Relaxed crystal structures

RbNa2CuSe2 (I4/mmm), relaxed in r2SCAN+rVV10:
{"group": "I4/mmm", "cell": {"a": 4.926, "c": 14.658}, "sites": [["Rb", "2a", 0, 0, 0], ["Na", "4d", 0, 0.5, 0.25], ["Cu", "2b", 0, 0, 0.5], ["Se", "4e", 0, 0, 0.3492]]}

Na2Se (Pnma), relaxed in r2SCAN+rVV10:
{"group": "Pnma", "cell": {"a": 7.339, "b": 4.438, "c": 8.645}, "sites": [["Na", "4c", 0.1456, 0.25, 0.4294], ["Na", "4c", 0.0261, 0.25, 0.8293], ["Se", "4c", 0.2531, 0.25, 0.1153]]}

Na2Se (P-62m), relaxed in r2SCAN+rVV10:
{"group": "P-62m", "cell": {"a": 7.466, "c": 4.346}, "sites": [["Na", "3f", 0.256, 0, 0], ["Na", "3g", 0.5832, 0, 0.5], ["Se", "1b", 0, 0, 0.5], ["Se", "2c", "1/3", "2/3", 0]]}

Na2Se (P4/nmm), relaxed in r2SCAN+rVV10:
{"group": "P4/nmm", "origin": 2, "cell": {"a": 4.404, "c": 7.415}, "sites": [["Na", "2a", 0.75, 0.25, 0], ["Na", "2c", 0.25, 0.25, 0.6314], ["Se", "2c", 0.25, 0.25, 0.2457]]}
